Relaxed structures: In0.5625Al0.4375P/In0.75Ga0.25P on GaAs(001)

Each layer is strained to the substrate's lattice, and an alloy is one quasirandom cell.

A superlattice of the two layers (Al11Ga5In32P48), relaxed in r2SCAN:
96
Lattice="7.9917 0 0 0 7.9917 0 0 0 34.9023" pbc="T T T"
Al 4.01 4.015 0.793
In 7.977 4.015 0.786
In 4.011 7.969 0.829
In 7.974 7.966 0.794
P 5.898 3.997 2.242
P 2.095 4.093 2.172
P 1.987 7.899 2.326
P 6.002 0 2.395
Al 5.982 2.048 3.629
Al 2.01 5.942 3.628
Al 5.982 5.945 3.62
In 2.01 2.052 3.668
P 4.001 5.889 4.942
P 7.987 5.877 4.922
P 7.87 2.106 5.046
P 4.12 2.097 5.066
Al 4.031 4.032 6.413
Al 7.957 4.03 6.41
In 4.034 7.952 6.412
In 7.949 7.951 6.413
P 1.999 4.003 7.664
P 5.995 4.116 7.784
P 2.006 0.006 7.872
P 5.98 7.889 7.995
In 2.019 2.066 9.304
In 5.98 2.062 9.304
In 2.017 5.939 9.306
Al 5.981 5.943 9.304
P 7.882 5.976 10.68
P 0.003 2.005 10.801
P 4.113 5.868 10.754
P 4 2.116 10.875
Al 4.035 4.031 12.249
In 4.034 7.953 12.214
In 7.951 4.03 12.267
In 7.946 7.948 12.265
P 2.102 4.121 13.606
P 5.888 4 13.741
P 2.017 7.875 13.718
P 5.963 0 13.851
In 2.033 2.037 15.048
Al 5.96 2.035 15.101
Al 2.033 5.958 15.079
Al 5.962 5.961 15.098
P 0.008 5.967 16.335
P 7.905 2.02 16.424
P 3.993 5.891 16.444
P 4.083 2.099 16.531
Ga 4.008 4.017 17.912
In 7.985 4.021 17.95
In 4.005 7.967 17.898
In 7.983 7.965 17.9
P 2.122 4.011 19.338
P 5.875 4.022 19.35
P 2.01 7.974 19.415
P 5.983 7.97 19.426
In 2.065 2.014 20.891
In 5.931 2.017 20.887
In 2.07 5.975 20.949
In 5.935 5.978 20.939
P 7.99 2.01 22.313
P 7.985 5.985 22.375
P 4.001 1.997 22.529
P 4.02 5.994 22.589
Ga 4.012 0.025 23.879
In 7.967 0.027 23.86
Ga 4.014 3.971 23.872
In 7.968 3.972 23.861
P 2.101 0.002 25.242
P 2.094 3.992 25.22
P 5.881 0.099 25.334
P 5.893 3.899 25.312
Ga 5.93 2.014 26.747
In 2.045 2.011 26.755
In 2.06 5.979 26.753
In 5.939 5.982 26.753
P 7.884 1.989 28.09
P 4.089 2.089 28.247
P 0.004 6.007 28.195
P 4 5.895 28.354
In 4.012 0.025 29.712
In 7.97 0.032 29.7
Ga 4.018 3.965 29.701
In 7.977 3.968 29.662
P 2.094 3.96 31.082
P 5.904 3.976 31.115
P 2.002 0.022 31.213
P 5.985 0.016 31.247
In 2.04 2.032 32.721
In 5.955 2.036 32.733
In 2.042 5.95 32.662
In 5.957 5.953 32.677
P 0 5.982 34.138
P 0.004 2.002 34.198
P 3.994 2.091 34.328
P 4.005 5.895 34.27
